Relaxed structures from a DFT study of these cases:
- Si on In's site with added H near the interface of amorphous HfO2 on amorphous In2O3
- Si on In's site near the interface of amorphous HfO2 on amorphous In2O3

They can include metastable forms and reference structures, such as a clean host or a free molecule. Learned potentials proposed many of the starting structures, and made any amorphous part.

A periodic cell (Hf40In51O158Si, charge +1), relaxed in r2SCAN:
250
Lattice="11 0 0 0 11 0 0 0 26.2338" pbc="T T T"
O 10.918 9.498 0.056
O 0.059 4.537 0.194
Hf 5.31 5.539 0.174
O 9.521 7.223 0.339
Hf 7.749 8.242 0.281
O 5.853 9.516 0.256
O 1.125 0.837 0.544
In 9.812 0.24 0.581
O 7.726 0.916 0.698
O 3.757 6.615 0.71
In 1.664 5.77 0.889
O 2.773 3.731 0.994
O 2.796 9.649 1.196
In 0.764 2.909 1.325
In 5.767 0.418 1.38
O 3.811 1.302 1.589
In 4.449 8.42 1.594
O 8.708 9.512 1.683
O 9.934 1.974 1.817
In 7.992 2.912 1.972
O 5.582 4.821 2.008
O 6.63 7.585 1.974
In 10.652 8.495 2.038
O 1.275 7.259 2.425
In 2.179 0.188 2.484
O 6.112 2.176 2.568
In 4.212 3.222 2.619
O 0.858 4.651 2.677
O 8.338 4.733 3.079
O 0.269 10.242 3.224
O 5.73 10.248 3.201
O 1.374 1.972 3.277
In 6.654 5.998 3.401
In 7.535 9.073 3.403
O 4.229 7.753 3.59
In 10.231 5.518 3.684
O 9.574 7.596 3.703
In 10.318 1.425 3.858
O 8.285 1.959 3.979
In 2.445 6.684 4.053
O 3.416 4.724 4.164
In 6.387 1.019 4.457
O 4.275 2.23 4.529
In 1.535 3.699 4.523
O 2.768 10.611 4.522
O 10.397 3.452 4.737
O 6.979 7.591 4.85
O 7.966 10.391 4.937
In 4.408 9.233 5.082
O 0.894 5.711 5.211
In 0.948 9.767 5.248
In 8.319 3.643 5.343
O 6.431 5.009 5.263
O 10.738 0.579 5.71
O 2.37 8.147 5.653
In 4.769 3.876 5.751
O 9.133 5.592 5.765
In 8.957 7.643 5.791
O 5.15 0.03 6.008
In 3.218 1.085 6.022
O 6.722 2.488 6.075
O 1.818 2.755 6.405
O 10.421 8.969 6.529
In 9.038 10.666 6.645
In 6.209 6.538 6.778
In 10.807 5.013 6.935
O 4.835 8.248 6.998
O 4.384 5.47 7.171
O 4.245 2.523 7.385
O 9.703 3.177 7.425
In 2.989 7.066 7.395
In 0.336 1.686 7.492
O 7.601 7.987 7.528
O 1.922 10.991 7.456
In 6.007 1.373 7.641
O 1.699 5.227 7.991
O 7.487 10.897 8.015
O 10.287 6.592 8.245
O 10.213 0.139 8.409
In 2.908 3.652 8.473
O 7.346 5.285 8.528
In 6 9.373 8.533
In 0.364 9.258 8.614
O 4.71 0.087 8.873
O 1.836 7.812 8.902
In 8.498 7.041 9.17
O 1.502 2.226 9.315
In 8.675 3.5 9.281
O 6.619 2.533 9.366
In 2.676 0.382 9.474
In 0.775 6.032 9.73
O 5.58 7.796 9.79
O 9.632 8.884 9.77
O 10.418 4.406 9.959
In 6.004 4.62 9.97
In 8.755 10.864 9.993
O 4.022 4.292 10.099
O 1.38 10.078 10.403
O 6.779 10.264 10.508
In 5.635 1.055 10.635
O 9.316 1.855 10.631
In 0.312 2.873 11.087
O 3.652 1.158 11.179
O 8.105 7.151 11.169
O 7.667 4.22 11.272
Si 5.186 7.551 11.324
O 3.543 7.322 11.419
O 1.615 4.706 11.472
O 0.499 7.131 11.482
O 5.652 5.99 11.673
In 1.938 8.664 11.8
In 9.72 8.261 11.875
In 3.571 5.206 12.014
O 8.901 10.228 12.124
O 6.599 1.214 12.428
In 8.233 2.562 12.418
O 5.644 8.486 12.619
O 1.034 1.698 12.748
In 7.711 5.817 12.693
In 3.095 2.055 12.943
O 10.157 3.695 12.856
In 6.917 10.199 12.886
In 0.221 5.499 12.98
O 4.452 3.587 13.076
O 0.247 9.064 13.291
O 9.515 6.762 13.468
O 3.119 9.104 13.463
In 10.097 10.727 13.755
O 9.255 1.575 14.003
O 3.908 6.008 14.095
O 7.182 3.312 14.185
O 1.512 4.029 14.221
O 3.657 0.897 14.548
Hf 0.13 2.628 14.536
O 6.678 5.822 14.464
Hf 4.374 8.009 14.648
O 8.845 9.22 14.687
In 2.164 10.387 14.749
Hf 5.405 4.158 14.793
O 0.798 6.426 14.806
O 6.894 0.202 15.027
O 0.477 0.534 15.155
Hf 10.422 7.885 15.235
O 6.18 8.31 15.342
Hf 2.428 5.425 15.526
Hf 7.935 2.088 15.632
O 9.656 3.523 15.687
O 1.147 8.86 15.771
O 3.574 3.75 15.885
O 3.813 9.678 16.06
Hf 4.91 0.552 16.163
O 5.88 2.5 16.236
O 9.12 6.399 16.218
Hf 7.076 6.753 16.323
O 3.358 7.155 16.268
Hf 8.034 9.935 16.46
O 9.164 0.658 16.558
O 0.932 2.448 16.559
O 5.68 5.264 16.648
O 9.87 8.963 16.991
Hf 9.336 4.661 17.3
Hf 0.118 0.802 17.401
O 1.829 5.023 17.402
Hf 2.334 8.536 17.366
O 6.274 10.743 17.44
O 8.001 3.129 17.5
O 3.598 1.066 17.575
Hf 2.591 3.062 17.638
O 7.335 8.319 17.575
Hf 6.241 3.945 18.017
O 1.358 10.311 18.003
O 0.789 7.417 18.133
O 7.604 5.572 18.235
O 4.422 3.337 18.545
O 10.626 4.438 18.752
O 8.516 10.178 18.817
O 1.489 1.641 18.934
O 10.051 1.538 18.99
Hf 10.177 8.593 18.986
Hf 6.548 9.627 19.092
O 3.208 8.992 19.205
Hf 2.919 0.101 19.399
Hf 1.267 5.782 19.36
O 5.808 7.834 19.546
O 2.143 3.842 19.623
O 3.197 6.213 19.653
O 9.017 7.252 19.845
O 4.967 10.73 19.864
Hf 0.231 2.908 20.11
O 6.11 4.464 20.083
Hf 7.123 6.393 20.249
Hf 8.929 0.528 20.39
O 10.535 9.976 20.387
Hf 4.091 3.621 20.512
O 7.2 1.766 20.555
O 0.457 7.502 20.63
Hf 4.027 7.622 20.631
O 3.649 1.656 20.793
O 7.171 10.198 21.036
O 0.316 4.939 21.148
O 1.992 10.667 21.22
O 9.583 2.447 21.289
O 8.449 5.12 21.276
Hf 5.635 0.733 21.518
O 5.474 6.6 21.658
Hf 7.461 3.454 21.796
O 1.103 2.448 21.949
Hf 9.875 6.55 21.864
Hf 0.869 9.105 21.864
O 3.204 4.673 21.951
O 7.818 7.555 21.998
O 5.383 2.823 22.124
O 2.747 7.969 22.157
O 9.247 0.119 22.355
O 10.005 8.522 22.704
O 4.271 10.872 22.713
Hf 2.498 1.039 22.801
Hf 8.027 9.538 22.891
Hf 1.309 4.435 22.992
Hf 10.235 1.73 23.223
O 6.506 4.731 23.228
O 0.512 6.404 23.281
O 6.777 0.267 23.493
O 8.21 2.719 23.454
Hf 6.628 6.728 23.502
Hf 4.449 4.366 23.572
O 0.799 0.485 23.674
O 6.185 8.762 23.671
O 2.997 2.786 23.806
O 10.716 3.617 23.891
O 9.019 6.297 23.926
O 1.167 8.947 23.938
O 4.684 6.339 24.241
Hf 2.643 7.266 24.154
O 2.546 5.21 24.398
Hf 5.047 10.27 24.536
O 3.127 0.392 24.842
Hf 10.461 7.851 24.775
O 8.596 9.045 24.837
O 9.375 1.096 24.972
O 3.56 8.885 24.97
Hf 7.431 1.752 25.063
In 9.406 4.676 25.233
O 5.481 1.115 25.536
O 4.956 3.826 25.474
O 6.846 6.608 25.646
Hf 1.836 10.054 25.644
O 1.272 7.289 25.711
In 3.526 2.209 25.87
O 7.891 3.545 26.12

A periodic cell (Hf40In51O158Si, charge +2, net moment 1 μB), relaxed in r2SCAN:
250
Lattice="11 0 0 0 11 0 0 0 26.2338" pbc="T T T"
O 10.874 9.52 0.02
Hf 7.707 8.16 0.244
Hf 5.554 5.509 0.32
O 9.515 7.193 0.302
O 5.822 9.485 0.279
O 10.953 4.588 0.411
O 3.857 6.463 0.54
In 9.821 0.254 0.648
O 1.06 0.871 0.558
In 1.766 5.71 0.627
O 7.729 0.888 0.749
O 2.709 3.702 0.994
O 2.769 9.724 1.118
In 5.737 0.362 1.411
In 0.75 2.921 1.371
In 4.274 8.32 1.377
O 3.792 1.304 1.605
O 6.504 7.205 1.671
O 8.641 9.375 1.704
O 9.893 2.02 1.894
In 10.699 8.373 1.908
In 7.921 2.89 2.039
O 5.599 4.623 2.093
O 1.493 7.316 2.084
In 2.121 0.197 2.451
O 6.115 2.034 2.668
In 4.213 3.096 2.696
O 1.005 4.829 2.879
O 8.244 4.72 3.092
O 0.175 10.255 3.053
O 1.364 2.007 3.269
O 5.64 10.207 3.272
O 4.245 7.541 3.369
In 7.481 9.184 3.378
In 6.486 5.96 3.456
In 10.138 5.411 3.602
In 2.369 6.496 3.769
O 9.998 7.534 3.777
In 10.306 1.489 3.912
O 8.266 1.997 4.121
O 3.533 4.533 4.163
O 2.663 10.609 4.496
In 6.353 0.966 4.608
In 1.606 3.654 4.611
O 7.125 7.586 4.57
O 4.371 2.003 4.671
O 10.453 3.499 4.8
In 4.216 9.088 4.814
In 0.756 9.622 5
O 7.845 10.404 5.044
O 2.215 8.107 5.267
O 6.401 4.995 5.416
In 8.271 3.627 5.475
O 1.332 5.635 5.539
O 10.717 0.525 5.69
O 9.185 5.56 5.66
In 8.914 7.59 5.714
In 4.795 3.695 5.84
In 3.227 0.89 6.136
O 5.072 10.667 6.2
O 6.718 2.362 6.283
O 1.905 2.62 6.403
O 10.324 8.973 6.483
O 4.611 7.893 6.57
In 8.98 10.659 6.708
In 10.791 4.984 6.891
In 2.644 6.768 6.957
In 6 6.34 7.098
O 4.171 5.188 7.242
O 7.46 7.972 7.307
O 9.686 3.199 7.438
In 0.352 1.714 7.456
O 4.227 2.32 7.548
O 1.896 10.961 7.602
In 5.679 9.352 7.827
In 6.057 1.452 8.053
O 1.536 5.034 8.122
O 10.125 6.511 8.185
O 7.423 10.786 8.293
O 10.184 0.243 8.357
In 2.983 3.676 8.531
O 1.718 7.735 8.531
In 0.447 9.349 8.484
O 7.268 5.348 8.61
In 8.389 7.214 9.049
O 5.452 7.674 9.137
O 4.733 10.976 9.086
O 1.461 2.278 9.348
In 8.724 3.645 9.296
O 6.854 2.659 9.506
In 2.608 0.481 9.566
In 0.689 6.13 9.647
O 9.653 8.971 9.61
In 8.861 10.998 9.982
O 4.044 4.279 10.191
In 6.036 4.543 10.151
O 10.331 4.561 10.172
O 1.359 10.04 10.372
O 9.373 1.945 10.678
Si 5.015 7.723 10.706
O 3.416 7.402 11.008
In 5.241 0.211 11.122
In 0.321 2.948 11.112
O 8.045 7.383 11.05
O 5.459 9.167 11.277
O 3.463 1.146 11.397
O 5.583 6.332 11.447
O 0.524 7.174 11.424
O 7.606 4.42 11.521
O 1.618 4.716 11.559
In 9.776 8.312 11.719
In 1.981 8.703 11.815
In 3.568 5.382 11.972
O 8.993 10.253 11.976
O 6.873 0.826 12.107
In 8.185 2.631 12.41
O 0.895 1.589 12.748
In 7.469 6.246 12.672
O 10.184 3.691 12.924
In 0.086 5.548 12.878
In 2.969 2.305 13.109
O 4.468 3.744 13.088
O 0.299 9.106 13.23
O 9.454 6.929 13.383
O 6.125 8.438 13.423
O 3.236 9.143 13.428
In 7.305 10.169 13.357
In 10.425 10.965 13.376
O 9.208 1.534 13.979
O 3.758 6.205 13.986
O 7.088 3.166 14.174
O 1.642 3.847 14.203
O 6.614 5.85 14.506
O 3.695 0.988 14.567
Hf 0.096 2.647 14.581
O 0.705 6.339 14.743
Hf 4.426 8.069 14.697
O 8.894 9.407 14.651
In 2.235 10.431 14.749
Hf 5.44 4.148 14.831
O 6.908 0.28 15.143
Hf 10.44 7.976 15.139
O 0.515 0.554 15.155
Hf 2.411 5.463 15.474
O 6.243 8.378 15.608
Hf 7.965 2.102 15.678
O 9.623 3.555 15.662
O 1.221 8.819 15.675
O 3.608 3.831 15.893
O 3.842 9.706 16.051
Hf 4.925 0.592 16.216
O 9.144 6.429 16.189
O 5.908 2.515 16.327
O 3.387 7.137 16.298
Hf 7.133 6.743 16.42
Hf 8.104 9.973 16.534
O 9.193 0.715 16.614
O 0.9 2.498 16.596
O 5.733 5.251 16.697
O 9.939 9.016 16.929
Hf 9.373 4.687 17.299
Hf 0.138 0.829 17.421
O 1.793 5.05 17.355
Hf 2.326 8.531 17.354
O 8.054 3.154 17.532
O 6.278 10.722 17.48
O 3.612 1.108 17.599
Hf 2.589 3.121 17.653
O 7.511 8.312 17.669
O 1.403 10.341 17.941
Hf 6.268 3.929 18.056
O 0.774 7.439 18.094
O 7.657 5.579 18.252
O 4.417 3.381 18.562
O 10.634 4.453 18.763
O 8.547 10.228 18.814
O 1.507 1.67 18.946
O 10.077 1.561 19.033
Hf 10.147 8.597 18.953
Hf 6.576 9.643 19.13
O 3.199 9.029 19.175
Hf 1.251 5.809 19.346
Hf 2.927 0.132 19.406
O 5.81 7.845 19.464
O 2.143 3.882 19.625
O 3.181 6.243 19.599
O 9.035 7.255 19.866
O 4.97 10.724 19.904
Hf 0.238 2.933 20.138
O 6.131 4.468 20.097
Hf 7.138 6.406 20.231
O 10.552 9.975 20.343
Hf 8.953 0.565 20.424
Hf 4.102 3.66 20.535
O 7.217 1.795 20.581
O 0.464 7.501 20.568
Hf 4.025 7.657 20.554
O 3.666 1.691 20.792
O 7.206 10.239 21.046
O 0.302 4.938 21.155
O 1.971 10.728 21.23
O 9.593 2.474 21.338
O 8.448 5.136 21.276
Hf 5.64 0.77 21.534
O 5.473 6.621 21.546
Hf 7.465 3.484 21.833
Hf 9.899 6.546 21.844
Hf 0.875 9.108 21.798
O 1.105 2.474 21.982
O 3.205 4.714 21.978
O 7.806 7.578 21.995
O 5.387 2.846 22.143
O 2.769 8.053 22.076
O 9.301 0.135 22.387
O 10.01 8.53 22.656
O 4.271 10.925 22.734
Hf 2.5 1.08 22.823
Hf 8.042 9.56 22.897
Hf 1.327 4.46 23.006
O 6.481 4.777 23.209
O 0.654 6.479 23.165
Hf 10.243 1.778 23.285
Hf 6.501 6.798 23.402
O 6.789 0.319 23.517
O 8.228 2.779 23.516
Hf 4.45 4.406 23.618
O 6.156 8.832 23.634
O 0.829 0.579 23.8
O 3.013 2.827 23.817
O 9.215 6.281 23.902
O 1.155 9.028 23.866
O 10.769 3.654 23.99
O 4.58 6.434 24.017
Hf 2.625 7.304 24.053
O 2.5 5.229 24.49
Hf 5.033 10.309 24.545
Hf 10.458 7.878 24.712
O 8.57 9.018 24.813
O 3.152 0.448 24.865
O 9.376 1.126 25.028
O 3.522 8.919 24.951
Hf 7.442 1.767 25.104
In 9.393 4.715 25.296
O 6.898 6.571 25.442
O 4.984 3.893 25.515
O 5.496 1.131 25.592
O 1.246 7.324 25.613
Hf 1.776 10.134 25.561
In 3.558 2.261 25.882
O 7.838 3.592 26.184

A periodic cell (Hf40In51O158Si, charge +2, net moment 1 μB), relaxed in r2SCAN:
250
Lattice="11 0 0 0 11 0 0 0 26.2338" pbc="T T T"
O 10.905 9.517 0.034
Hf 5.367 5.531 0.175
O 9.52 7.228 0.317
Hf 7.731 8.237 0.259
O 5.849 9.518 0.253
O 10.955 4.589 0.398
In 9.822 0.249 0.615
O 1.105 0.86 0.552
O 3.777 6.582 0.635
O 7.73 0.907 0.727
In 1.697 5.77 0.782
O 2.72 3.737 0.984
O 2.815 9.706 1.156
In 5.748 0.396 1.387
In 0.768 2.915 1.354
In 4.391 8.388 1.531
O 3.796 1.322 1.588
O 8.667 9.455 1.714
O 9.925 2.002 1.854
O 6.572 7.513 1.898
In 7.956 2.876 1.982
O 5.556 4.742 1.99
In 10.64 8.441 1.973
O 1.39 7.36 2.232
In 2.155 0.195 2.472
O 6.11 2.108 2.622
In 4.214 3.148 2.652
O 0.987 4.833 2.862
O 8.261 4.708 3.037
O 0.201 10.274 3.128
O 5.63 10.207 3.226
O 1.369 2.006 3.266
In 6.542 5.947 3.394
In 7.43 9.048 3.374
O 4.221 7.585 3.505
In 10.132 5.43 3.609
O 9.768 7.533 3.741
In 10.313 1.433 3.876
In 2.369 6.532 3.859
O 8.276 1.951 4.047
O 3.494 4.55 4.146
In 6.354 0.938 4.523
O 2.679 10.595 4.52
O 4.343 2.003 4.614
In 1.574 3.653 4.611
O 6.997 7.515 4.742
O 10.426 3.478 4.766
In 4.236 9.097 4.979
O 7.855 10.353 4.963
In 0.8 9.668 5.095
O 6.403 4.911 5.297
In 8.286 3.582 5.414
O 2.241 8.117 5.408
O 1.264 5.639 5.538
O 10.697 0.533 5.706
O 9.162 5.541 5.664
In 4.766 3.697 5.782
In 8.896 7.579 5.763
In 3.2 0.917 6.125
O 6.719 2.355 6.178
O 5.072 10.712 6.231
O 1.841 2.623 6.423
O 10.324 8.949 6.495
In 8.961 10.639 6.659
In 6.07 6.365 6.828
O 4.621 7.959 6.84
In 10.747 4.947 6.925
In 2.626 6.755 7.053
O 4.211 5.241 7.17
O 9.631 3.152 7.449
O 7.434 7.936 7.392
In 0.318 1.654 7.507
O 4.221 2.371 7.463
O 1.869 10.934 7.591
In 6.013 1.353 7.828
O 1.539 5.046 8.115
In 5.696 9.356 8.07
O 7.406 10.77 8.116
O 10.081 6.482 8.209
O 10.132 0.169 8.386
In 2.937 3.63 8.495
O 7.236 5.296 8.523
In 0.4 9.329 8.544
O 1.694 7.719 8.634
O 4.698 0.057 9.069
In 8.336 7.17 9.116
O 1.467 2.22 9.344
In 8.686 3.548 9.341
O 6.603 2.499 9.517
In 2.646 0.415 9.588
In 0.637 6.091 9.672
O 9.624 8.899 9.684
O 5.811 8.157 9.803
In 6 4.579 10.027
In 8.738 10.881 10.002
O 4.022 4.273 10.131
O 10.375 4.449 10.103
O 1.37 10.023 10.406
O 9.332 1.879 10.643
In 5.488 1.131 10.84
O 6.802 10.481 10.871
In 0.337 2.879 11.11
O 8.158 7.188 11.141
O 3.522 1.287 11.329
O 7.668 4.246 11.317
O 3.63 7.459 11.272
Si 5.276 7.708 11.257
O 1.654 4.677 11.545
O 5.691 6.113 11.547
O 0.573 7.141 11.456
In 9.797 8.279 11.796
In 1.999 8.678 11.828
In 3.607 5.32 11.965
O 9.036 10.244 12.073
In 8.312 2.602 12.447
O 6.752 1.128 12.474
O 5.713 8.517 12.644
In 7.705 5.903 12.669
O 0.909 1.591 12.787
O 10.194 3.707 12.913
In 0.23 5.511 12.943
O 4.506 3.667 13.05
In 2.958 2.281 13.105
In 7.142 10.104 13.155
O 0.297 9.037 13.289
O 9.54 6.816 13.425
O 3.174 9.163 13.468
In 10.334 10.854 13.56
O 9.273 1.562 14.044
O 3.844 6.11 14.008
O 7.195 3.285 14.179
O 1.626 3.9 14.201
O 6.653 5.849 14.422
O 3.666 0.994 14.582
Hf 0.112 2.64 14.603
Hf 4.425 8.05 14.617
O 8.863 9.347 14.617
Hf 5.45 4.159 14.786
O 0.765 6.35 14.811
In 2.234 10.436 14.794
O 6.912 0.243 15.071
O 0.512 0.542 15.204
Hf 10.456 7.941 15.161
O 6.258 8.37 15.292
Hf 2.461 5.451 15.506
Hf 7.967 2.109 15.67
O 9.65 3.566 15.694
O 1.211 8.835 15.729
O 3.618 3.794 15.877
O 3.873 9.704 16.057
Hf 4.936 0.59 16.185
O 9.119 6.437 16.177
O 3.417 7.165 16.248
O 5.914 2.531 16.258
Hf 7.101 6.795 16.307
Hf 8.084 9.975 16.468
O 9.186 0.706 16.609
O 0.922 2.489 16.595
O 5.724 5.291 16.625
O 9.902 8.98 16.935
Hf 9.348 4.717 17.307
Hf 0.143 0.819 17.428
O 1.862 5.051 17.385
Hf 2.364 8.53 17.358
O 8.031 3.172 17.525
O 6.314 10.786 17.458
O 3.619 1.097 17.588
Hf 2.609 3.092 17.645
O 7.357 8.352 17.561
Hf 6.26 3.98 18.015
O 1.399 10.32 17.971
O 0.812 7.434 18.114
O 7.623 5.616 18.227
O 4.436 3.379 18.541
O 10.646 4.469 18.746
O 8.556 10.184 18.812
O 1.508 1.655 18.944
O 10.072 1.561 19.018
Hf 10.19 8.606 18.96
Hf 6.576 9.65 19.092
O 3.223 9.007 19.198
Hf 2.939 0.117 19.401
Hf 1.283 5.802 19.354
O 5.83 7.857 19.53
O 2.155 3.862 19.62
O 3.218 6.226 19.637
O 9.037 7.269 19.83
O 4.984 10.739 19.87
Hf 0.241 2.933 20.122
O 6.134 4.483 20.077
Hf 7.142 6.411 20.238
Hf 8.953 0.547 20.405
O 10.565 9.981 20.363
Hf 4.11 3.651 20.511
O 7.225 1.782 20.567
O 0.474 7.503 20.602
Hf 4.048 7.639 20.611
O 3.67 1.682 20.784
O 7.202 10.224 21.03
O 0.324 4.943 21.149
O 2 10.695 21.225
O 9.596 2.475 21.315
O 8.464 5.137 21.268
Hf 5.647 0.759 21.515
O 5.49 6.609 21.635
Hf 7.487 3.47 21.805
Hf 9.895 6.558 21.849
Hf 0.886 9.108 21.833
O 1.105 2.465 21.966
O 3.214 4.698 21.956
O 7.832 7.572 21.988
O 5.399 2.848 22.118
O 2.768 7.993 22.131
O 9.288 0.133 22.366
O 10.018 8.535 22.68
O 4.284 10.902 22.715
Hf 2.507 1.06 22.807
Hf 8.041 9.557 22.885
Hf 1.323 4.451 22.998
O 6.522 4.745 23.23
O 0.553 6.433 23.239
Hf 10.249 1.76 23.256
O 6.792 0.289 23.494
O 8.233 2.741 23.476
Hf 6.625 6.748 23.473
Hf 4.466 4.383 23.567
O 0.824 0.535 23.739
O 6.189 8.784 23.659
O 3.013 2.81 23.798
O 9.073 6.3 23.916
O 1.174 8.984 23.904
O 10.764 3.638 23.977
Hf 2.655 7.286 24.12
O 4.685 6.359 24.202
O 2.539 5.226 24.427
Hf 5.054 10.289 24.531
Hf 10.463 7.874 24.741
O 3.148 0.421 24.846
O 8.593 9.05 24.823
O 9.382 1.104 24.997
O 3.554 8.907 24.955
Hf 7.446 1.756 25.073
In 9.401 4.707 25.275
O 4.957 3.84 25.473
O 5.495 1.125 25.556
O 6.879 6.597 25.595
Hf 1.82 10.097 25.603
O 1.26 7.302 25.653
In 3.53 2.238 25.864
O 7.877 3.551 26.133

A periodic cell (Hf40In51O158Si, charge +2, net moment 1 μB), relaxed in r2SCAN:
250
Lattice="11 0 0 0 11 0 0 0 26.2338" pbc="T T T"
O 10.903 9.523 0.041
Hf 5.368 5.524 0.175
O 9.522 7.234 0.327
Hf 7.734 8.239 0.283
O 5.847 9.52 0.266
O 10.962 4.589 0.391
O 1.113 0.866 0.549
In 9.822 0.254 0.621
O 3.778 6.575 0.642
O 7.737 0.905 0.732
In 1.698 5.771 0.784
O 2.73 3.736 0.982
O 2.817 9.714 1.159
In 0.776 2.917 1.342
In 5.763 0.393 1.408
In 4.391 8.386 1.52
O 3.813 1.325 1.601
O 8.668 9.46 1.74
O 9.931 2.007 1.855
O 6.581 7.527 1.92
In 7.965 2.89 1.981
O 5.575 4.742 1.987
In 10.645 8.458 1.985
O 1.391 7.373 2.225
In 2.166 0.208 2.473
O 6.13 2.109 2.628
In 4.241 3.151 2.654
O 1 4.848 2.85
O 8.307 4.764 2.905
O 0.213 10.297 3.127
O 1.379 2.021 3.256
O 5.662 10.227 3.268
In 6.597 5.926 3.383
In 7.442 9.043 3.415
O 4.216 7.619 3.498
In 10.138 5.437 3.583
In 2.382 6.56 3.848
O 9.788 7.556 3.757
In 10.323 1.461 3.879
O 8.291 2.01 4.059
O 3.523 4.555 4.13
O 2.698 10.639 4.531
In 6.391 0.959 4.556
O 4.399 2.011 4.639
In 1.606 3.671 4.587
O 10.462 3.494 4.782
O 7.021 7.478 4.755
In 4.238 9.124 4.971
O 7.872 10.374 5.005
In 0.815 9.713 5.091
O 6.449 4.869 5.291
O 2.248 8.153 5.4
In 8.32 3.56 5.512
O 1.306 5.664 5.517
O 9.174 5.54 5.611
O 10.69 0.567 5.711
In 4.781 3.713 5.794
In 8.96 7.582 5.787
In 3.263 0.943 6.146
O 6.788 2.281 6.246
O 5.09 10.686 6.272
O 1.902 2.66 6.403
O 10.358 9.002 6.498
In 8.949 10.654 6.713
In 6.107 6.411 6.776
O 4.633 7.965 6.831
In 10.782 4.982 6.866
In 2.655 6.782 7.034
O 4.213 5.265 7.128
O 7.477 8.096 7.303
In 0.345 1.724 7.456
O 4.256 2.397 7.505
O 9.675 3.217 7.453
O 1.908 10.978 7.584
In 6.078 1.484 8.013
In 5.727 9.405 8.014
O 1.535 5.106 8.116
O 10.003 6.521 8.109
O 7.449 10.828 8.331
O 10.178 0.241 8.367
O 7.2 5.465 8.45
In 2.965 3.706 8.5
In 0.446 9.411 8.492
O 1.694 7.777 8.587
O 4.753 0.122 9.125
In 8.252 7.303 9.077
O 1.459 2.289 9.302
In 8.765 3.628 9.369
O 6.839 2.713 9.454
In 2.622 0.5 9.566
In 0.53 6.23 9.561
O 9.687 8.95 9.649
O 6.043 8.156 9.721
In 6.071 4.672 10.016
In 8.867 10.953 10.025
O 4.083 4.374 10.086
O 10.457 4.516 10.148
O 1.388 10.058 10.383
O 9.421 1.901 10.681
In 0.37 2.892 11.128
O 8.458 7.03 11.06
In 5.221 0.638 11.154
O 3.657 7.344 11.186
Si 5.257 7.92 11.168
O 4.601 9.596 11.247
O 3.387 1.423 11.326
O 7.697 4.28 11.364
O 5.79 6.275 11.507
O 0.728 7.067 11.454
In 2.159 8.703 11.734
O 1.814 4.404 11.817
In 9.949 8.253 11.752
In 3.71 5.347 11.942
O 6.983 0.741 12.037
O 8.982 10.133 12.006
In 8.228 2.558 12.406
In 7.719 5.979 12.64
O 5.874 8.507 12.683
O 0.849 1.561 12.81
O 10.184 3.698 12.936
In 0.262 5.478 12.939
O 4.535 3.684 13.049
In 2.863 2.444 13.123
O 0.377 9.111 13.213
O 9.6 6.877 13.443
In 7.261 10.024 13.35
In 10.388 10.905 13.426
O 3.184 9.045 13.515
O 9.205 1.508 14.001
O 7.094 3.135 14.119
O 3.938 6.07 14.084
O 1.569 3.86 14.358
O 3.653 1.001 14.513
O 6.787 5.77 14.454
Hf 0.043 2.615 14.627
O 8.907 9.374 14.646
Hf 4.416 8.02 14.71
In 2.22 10.431 14.729
Hf 5.451 4.168 14.778
O 0.822 6.379 14.779
O 6.886 0.241 15.077
O 0.488 0.529 15.207
Hf 10.478 7.936 15.163
O 6.297 8.337 15.271
Hf 2.47 5.441 15.532
Hf 7.931 2.104 15.672
O 9.566 3.552 15.675
O 1.211 8.855 15.728
O 3.625 3.78 15.892
O 3.864 9.713 16.06
Hf 4.897 0.599 16.173
O 9.176 6.436 16.209
O 5.901 2.535 16.276
Hf 7.146 6.775 16.316
O 3.403 7.166 16.305
Hf 8.102 9.984 16.515
O 9.167 0.725 16.617
O 0.85 2.49 16.642
O 5.721 5.317 16.628
O 9.909 8.995 16.957
Hf 9.341 4.692 17.322
Hf 0.12 0.798 17.434
O 1.849 5.042 17.395
Hf 2.34 8.551 17.376
O 6.291 10.784 17.448
O 8.005 3.164 17.544
O 3.582 1.093 17.572
O 7.351 8.348 17.565
Hf 2.583 3.077 17.65
Hf 6.235 3.986 18.01
O 1.377 10.309 18.012
O 0.807 7.43 18.122
O 7.632 5.612 18.224
O 4.416 3.367 18.545
O 10.635 4.462 18.762
O 8.536 10.191 18.81
O 1.5 1.644 18.961
O 10.062 1.551 19.029
Hf 10.19 8.6 18.975
Hf 6.553 9.657 19.094
O 3.224 9.006 19.21
Hf 2.924 0.117 19.42
Hf 1.275 5.795 19.364
O 5.822 7.86 19.539
O 2.141 3.855 19.624
O 3.212 6.213 19.649
O 9.029 7.269 19.84
O 4.974 10.757 19.869
Hf 0.233 2.923 20.129
O 6.119 4.491 20.071
Hf 7.135 6.413 20.245
Hf 8.938 0.548 20.415
O 10.545 9.977 20.377
Hf 4.098 3.653 20.513
O 7.215 1.783 20.576
O 0.467 7.504 20.608
Hf 4.04 7.63 20.619
O 3.655 1.683 20.799
O 7.189 10.222 21.033
O 0.317 4.943 21.157
O 1.988 10.692 21.234
O 9.587 2.472 21.32
O 8.456 5.137 21.272
Hf 5.637 0.763 21.523
O 5.486 6.608 21.643
Hf 7.479 3.47 21.811
Hf 0.876 9.107 21.844
Hf 9.886 6.556 21.858
O 1.095 2.464 21.976
O 3.203 4.698 21.96
O 7.825 7.571 21.996
O 5.391 2.854 22.119
O 2.76 7.991 22.137
O 9.277 0.133 22.375
O 10.01 8.534 22.69
O 4.277 10.899 22.719
Hf 2.502 1.063 22.816
Hf 8.032 9.556 22.893
Hf 1.315 4.452 23.005
O 6.519 4.746 23.237
O 0.542 6.432 23.248
Hf 10.243 1.759 23.261
O 6.782 0.289 23.498
O 8.224 2.732 23.475
Hf 6.624 6.749 23.485
Hf 4.46 4.385 23.569
O 0.82 0.534 23.747
O 6.182 8.783 23.664
O 3.009 2.81 23.805
O 9.062 6.302 23.924
O 1.17 8.985 23.911
O 10.753 3.639 23.979
Hf 2.652 7.288 24.127
O 4.683 6.358 24.21
O 2.535 5.228 24.43
Hf 5.051 10.291 24.539
Hf 10.457 7.877 24.75
O 3.149 0.422 24.85
O 8.583 9.051 24.833
O 9.382 1.107 25.003
O 3.552 8.906 24.965
Hf 7.444 1.755 25.08
In 9.397 4.709 25.283
O 4.961 3.835 25.47
O 5.497 1.12 25.57
O 6.875 6.604 25.609
Hf 1.817 10.101 25.609
O 1.258 7.305 25.658
In 3.537 2.235 25.872
O 7.872 3.549 26.125
